Relaxed structures from a DFT study of these cases:
- the etch reaction 1/2 In2O3(s) + 3 HCOOH(g) → In(HCOO)3(g) + 1.5 H2O(g) of bulk In2O3 (Ia-3)
- a top In atom (originally bonded to 5 O) carrying 3 HCOO (the surface has 3 H on its O atoms) on bare bixbyite In2O3(111)
- a top In atom (originally bonded to 5 O) carrying 2 HCOO (the surface has 2 H on its O atoms) on bare bixbyite In2O3(111)
- the reaction In* + 3 HCOOH(g) → In vacancy holding 3 H + In(HCOO)3(g) at a top In atom (originally bonded to 5 O) on bare bixbyite In2O3(111)
- the reaction In(HCOO)2* + HCOOH(g) → In(HCOO)3* + H* (on O) at a top In atom (originally bonded to 5 O) on bare bixbyite In2O3(111)
- the reaction In(HCOO)3* + 3 H* (on O) → In vacancy holding 3 H + In(HCOO)3(g) at a top In atom (originally bonded to 5 O) on bare bixbyite In2O3(111)

They can include metastable forms and reference structures, such as a clean host or a free molecule. Learned potentials proposed many of the starting structures, and made any amorphous part.

A slab (3 C, 6 H, 48 In and 78 O atoms), relaxed in r2SCAN+rVV10 with the first 40 atoms held:
135
Lattice="14.3236 0 0 -7.1618 12.4046 0 0 0 27.5" pbc="T T F"
O -0.072 6.263 6
O 1.769 9.211 6
O -1.705 9.331 6
O 3.417 6.011 6.369
O -3.668 6.436 6.37
O 0.243 12.359 6.369
O 10.505 0.03 6.508
O 8.788 2.981 6.468
O 1.933 3.287 6.508
O 5.347 3.3 6.468
O 7.343 6.12 6.468
O 9.039 9.083 6.508
In -0.003 8.268 6.784
In 6.966 1.944 6.857
In 9.152 5.06 6.857
In 5.36 5.396 6.857
In -1.804 5.543 6.966
In 3.259 8.071 6.965
In -1.463 11.191 6.966
In 10.611 2.016 7.104
In 3.6 2.203 7.105
In 1.517 5.307 7.093
In 7.267 8.181 7.105
In -3.327 8.433 7.094
In 1.802 11.065 7.093
In 0.326 2.225 7.333
In -5.4 11.005 7.333
In 5.066 11.575 7.333
O 1.904 0.682 7.372
O 12.775 1.308 7.37
O 6.798 10.41 7.373
O 5.116 0.781 7.595
O 11.085 4.04 7.595
O 5.277 7.579 7.595
O -0.346 4.232 7.854
O 3.665 9.989 7.854
O -3.326 10.585 7.854
O 1.596 7.308 8.069
O -1.633 7.364 8.07
O 0.03 10.133 8.069
O 7.238 2.189 8.935
O 8.819 5.194 8.948
O 5.445 5.035 8.984
O 10.534 1.806 9.227
O 3.518 2.389 9.246
O 7.466 8.196 9.245
O 1.967 11.656 9.345
O 1.934 4.863 9.365
O -3.936 8.294 9.372
O 0.317 1.991 9.474
O -5.606 11.155 9.477
O 5.287 11.679 9.472
In 5.38 1.245 9.728
In 10.539 4.006 9.748
In 2.061 0.85 9.818
In 12.583 1.367 9.826
In 5.574 7.103 9.797
In 6.845 10.21 9.813
In 7.195 4.159 9.925
In -0.003 4.154 9.968
In -3.586 10.326 9.951
In 3.556 10.35 9.955
In 1.752 6.905 10.132
In -2.054 7.448 10.112
In 0.304 10.47 10.128
In 8.72 1.146 10.185
In 8.949 6.991 10.227
In 3.782 4.265 10.273
O -0.329 6.286 10.476
O 1.879 9.01 10.463
O -1.578 9.537 10.465
O -1.94 3.41 10.573
O 5.161 9.041 10.575
O -3.253 12.366 10.56
O 10.828 5.917 10.73
O 6.84 0.068 10.752
O 3.796 6.427 10.777
O 8.887 3.228 10.922
O 5.612 3.053 10.954
O 7.117 6.075 11.031
H 6.072 2.796 11.827
O 1.708 0.952 11.903
O 12.754 0.964 11.878
O 7.123 10.467 11.892
O 0.289 4.052 12.087
O -3.844 10.066 12.059
O 3.448 10.738 12.067
O 9.052 0.745 12.334
O 3.193 4.115 12.299
O 1.514 6.987 12.502
O 9.104 7.505 12.451
In -0.332 6.064 12.622
O -1.933 7.608 12.582
In 2.073 9.094 12.606
In -1.749 9.686 12.599
O 0.348 10.268 12.561
In 5.253 9.667 12.769
In -3.844 12.202 12.77
In 7.07 0.122 12.941
In -1.524 2.989 12.857
In 10.748 6.103 12.854
In 11.051 0.229 12.983
In 1.766 2.8 12.984
In 8.993 2.87 13.023
In 3.597 6.147 12.968
In 8.658 9.504 12.973
O 6.876 2.355 13.066
In -0.005 0.016 13.154
In 7.385 6.179 13.181
O 9.096 4.917 13.36
O 5.497 5.312 13.447
O 3.812 8.245 13.386
O -1.94 11.612 13.385
O -1.917 5.009 13.472
O 10.932 2.267 13.583
O 6.831 8.377 13.719
O 3.618 1.809 13.869
O -5.463 11.353 13.932
O 5.388 11.468 13.924
O 0.084 2.01 13.951
In 5.44 3.349 14.242
H 6.67 8.275 14.667
H 3.582 1.527 14.796
O 2.664 5.529 14.893
O 7.535 0.276 15.063
O 7.573 6.301 15.395
O 5.782 1.596 15.637
O 7.113 4.1 15.569
O 4.016 3.936 15.771
C 3.073 4.766 15.802
C 6.75 0.846 15.879
C 7.466 5.214 16.022
H 2.523 4.812 16.757
H 6.959 0.633 16.941
H 7.729 5.253 17.093

A slab (3 C, 6 H, 48 In and 78 O atoms), relaxed in r2SCAN+rVV10 with the first 40 atoms held:
135
Lattice="14.3236 0 0 -7.1618 12.4046 0 0 0 27.5" pbc="T T F"
O -0.072 6.263 6
O 1.769 9.211 6
O -1.705 9.331 6
O 3.417 6.011 6.369
O -3.668 6.436 6.37
O 0.243 12.359 6.369
O 10.505 0.03 6.508
O 8.788 2.981 6.468
O 1.933 3.287 6.508
O 5.347 3.3 6.468
O 7.343 6.12 6.468
O 9.039 9.083 6.508
In -0.003 8.268 6.784
In 6.966 1.944 6.857
In 9.152 5.06 6.857
In 5.36 5.396 6.857
In -1.804 5.543 6.966
In 3.259 8.071 6.965
In -1.463 11.191 6.966
In 10.611 2.016 7.104
In 3.6 2.203 7.105
In 1.517 5.307 7.093
In 7.267 8.181 7.105
In -3.327 8.433 7.094
In 1.802 11.065 7.093
In 0.326 2.225 7.333
In -5.4 11.005 7.333
In 5.066 11.575 7.333
O 1.904 0.682 7.372
O 12.775 1.308 7.37
O 6.798 10.41 7.373
O 5.116 0.781 7.595
O 11.085 4.04 7.595
O 5.277 7.579 7.595
O -0.346 4.232 7.854
O 3.665 9.989 7.854
O -3.326 10.585 7.854
O 1.596 7.308 8.069
O -1.633 7.364 8.07
O 0.03 10.133 8.069
O 7.275 2.167 8.941
O 5.442 5.059 8.96
O 8.802 5.148 8.95
O 10.526 1.812 9.246
O 3.468 2.381 9.238
O 7.474 8.201 9.23
O -3.929 8.279 9.341
O 1.958 4.849 9.415
O 1.968 11.661 9.376
O 0.311 1.992 9.472
O -5.614 11.158 9.469
O 5.278 11.688 9.471
In 2.052 0.842 9.8
In 5.37 1.28 9.752
In 12.584 1.363 9.8
In 10.501 3.986 9.752
In 5.571 7.103 9.784
In 6.83 10.196 9.785
In -3.604 10.313 9.948
In 0.021 4.149 9.96
In 7.162 4.126 9.958
In 3.559 10.344 9.967
In 1.768 6.901 10.137
In -2.056 7.43 10.106
In 0.293 10.468 10.124
In 8.715 1.15 10.244
In 8.953 6.973 10.182
In 3.848 4.249 10.292
O -1.93 3.419 10.536
O -0.324 6.254 10.483
O 1.873 9.006 10.465
O -1.594 9.526 10.456
O 5.156 9.031 10.566
O -3.281 12.37 10.577
O 10.845 5.881 10.704
O 6.826 0.06 10.767
O 3.802 6.419 10.8
O 5.577 3.065 10.922
O 8.881 3.228 11.022
O 7.106 6.071 10.975
O 7.111 10.518 11.831
O 1.642 0.984 11.909
O 12.809 1.013 11.882
O -3.897 10.047 12.048
H 6.323 2.598 12.077
O 0.287 3.982 12.136
O 3.476 10.735 12.077
O 9.178 7.509 12.319
O 9.017 0.761 12.422
O 3.3 4.121 12.395
O 1.506 6.981 12.494
O 0.321 10.242 12.547
In -0.339 6.078 12.623
O -1.936 7.591 12.566
In 2.069 9.118 12.604
In -1.795 9.66 12.585
In -1.617 3.05 12.71
In -3.88 12.157 12.748
In 10.704 6.105 12.827
In 5.312 9.588 12.837
In 7.056 0.033 12.943
In 1.84 2.807 12.929
In 11.052 0.223 12.975
O 6.734 2.319 12.992
In 3.605 6.211 12.987
In 8.583 9.454 12.962
In 7.145 12.329 13.028
In 7.331 6.329 13.084
In 8.971 2.907 13.174
O -1.938 5.018 13.443
O 8.993 5.03 13.437
O 3.766 8.276 13.425
O -1.983 11.569 13.373
O 10.97 2.276 13.523
O 5.505 5.401 13.471
O 6.891 8.335 13.579
O 3.562 1.75 13.844
O -5.497 11.356 13.901
O 5.401 11.486 13.91
O 0.112 2.004 14.056
In 5.283 3.407 14.121
H 3.594 1.481 14.775
O 2.64 5.656 14.92
H 0.036 1.987 15.017
O 7.353 0.086 15.065
O 8.64 2.79 15.328
O 5.682 1.542 15.547
O 6.835 4.126 15.545
O 3.828 3.876 15.66
C 6.553 0.698 15.835
C 2.991 4.809 15.775
C 7.881 3.572 15.955
H 2.486 4.866 16.754
H 6.659 0.429 16.9
H 8.177 3.792 16.995

A slab (3 C, 6 H, 48 In and 78 O atoms), relaxed in r2SCAN+rVV10 with the first 40 atoms held:
135
Lattice="14.3236 0 0 -7.1618 12.4046 0 0 0 27.5" pbc="T T F"
O -0.072 6.263 6
O 1.769 9.211 6
O -1.705 9.331 6
O 3.417 6.011 6.369
O -3.668 6.436 6.37
O 0.243 12.359 6.369
O 10.505 0.03 6.508
O 8.788 2.981 6.468
O 1.933 3.287 6.508
O 5.347 3.3 6.468
O 7.343 6.12 6.468
O 9.039 9.083 6.508
In -0.003 8.268 6.784
In 6.966 1.944 6.857
In 9.152 5.06 6.857
In 5.36 5.396 6.857
In -1.804 5.543 6.966
In 3.259 8.071 6.965
In -1.463 11.191 6.966
In 10.611 2.016 7.104
In 3.6 2.203 7.105
In 1.517 5.307 7.093
In 7.267 8.181 7.105
In -3.327 8.433 7.094
In 1.802 11.065 7.093
In 0.326 2.225 7.333
In -5.4 11.005 7.333
In 5.066 11.575 7.333
O 1.904 0.682 7.372
O 12.775 1.308 7.37
O 6.798 10.41 7.373
O 5.116 0.781 7.595
O 11.085 4.04 7.595
O 5.277 7.579 7.595
O -0.346 4.232 7.854
O 3.665 9.989 7.854
O -3.326 10.585 7.854
O 1.596 7.308 8.069
O -1.633 7.364 8.07
O 0.03 10.133 8.069
O 7.258 2.179 8.948
O 5.436 5.066 8.963
O 8.802 5.152 8.953
O 10.52 1.823 9.248
O 3.47 2.38 9.238
O 7.468 8.192 9.233
O 1.961 11.673 9.344
O 1.955 4.861 9.421
O -3.932 8.282 9.35
O 0.301 1.985 9.48
O -5.604 11.148 9.477
O 5.298 11.68 9.466
In 2.05 0.843 9.812
In 5.372 1.281 9.754
In 10.515 3.983 9.775
In 5.554 7.105 9.772
In 6.846 10.2 9.791
In 12.569 1.356 9.869
In 7.153 4.124 9.947
In -3.577 10.319 9.937
In 3.556 10.372 9.944
In 0.002 4.144 9.972
In 1.756 6.915 10.144
In -2.057 7.429 10.105
In 0.303 10.463 10.117
In 8.719 1.156 10.237
In 8.951 6.974 10.169
In 3.821 4.243 10.289
O -0.33 6.276 10.479
O 1.9 9.015 10.462
O -1.582 9.512 10.454
O -1.933 3.412 10.593
O 5.158 9.032 10.555
O -3.258 12.36 10.559
O 10.812 5.904 10.73
O 6.829 0.051 10.752
O 3.807 6.395 10.829
O 5.549 3.09 10.944
O 8.856 3.267 11.032
O 7.097 6.079 10.98
O 12.728 0.939 11.914
O 1.711 0.954 11.905
O 7.138 10.425 11.874
O -3.847 10.036 12.036
O 3.479 10.776 12.025
H 6.372 2.452 12.081
O 0.351 4.061 12.098
O 9.012 0.802 12.362
O 9.093 7.512 12.39
O 3.329 4.071 12.474
O 1.518 7.028 12.491
O 0.331 10.219 12.509
In -0.322 6.066 12.62
O -1.95 7.581 12.589
In 2.108 9.17 12.617
In -1.763 9.646 12.587
In 5.271 9.705 12.735
In -3.837 12.156 12.739
In 10.735 6.086 12.849
In -1.532 2.962 12.854
In -0.047 12.385 12.938
O 6.679 2.222 13.016
In 1.756 2.774 13.015
In 7.386 6.224 13.05
In 3.592 6.265 12.995
In 8.667 9.496 12.962
In -0.008 0.013 13.147
In 10.986 0.186 13.147
In 8.986 2.88 13.173
O -1.916 4.994 13.441
O 3.843 8.322 13.393
O -1.94 11.56 13.38
O 9.03 5.004 13.485
O 10.951 2.269 13.602
O 5.535 5.466 13.564
In 5.031 3.431 13.784
O 6.892 8.297 13.789
O 3.609 1.673 13.878
O -5.455 11.336 13.916
O 5.457 11.435 13.934
O 0.082 2.006 13.969
H 6.589 8.308 14.706
O 2.538 11.538 14.707
H 3.533 1.474 14.822
O 2.649 5.908 14.94
O 0.437 12.259 15.051
O 8.357 2.684 15.253
O 3.496 3.873 15.402
C 1.579 11.89 15.432
O 6.142 3.063 15.624
C 2.809 4.887 15.659
C 7.313 2.736 15.944
H 1.726 11.859 16.525
H 2.262 4.883 16.616
H 7.443 2.467 17.006

A molecule (3 C, 3 H, 1 In and 6 O atoms), relaxed in r2SCAN+rVV10:
13
pbc="F F F"
In 0 0 0
O 1.555 0.43 1.508
C 2.405 -0.138 0.769
O 2.085 -0.639 -0.344
H 3.447 -0.198 1.102
O -0.963 -1.784 0.874
C -1.362 -2.112 -0.277
O -1.098 -1.412 -1.293
H -1.952 -3.027 -0.397
O -1.492 1.56 0.465
C -1.044 2.251 -0.492
O -0.087 1.846 -1.209
H -1.496 3.225 -0.705
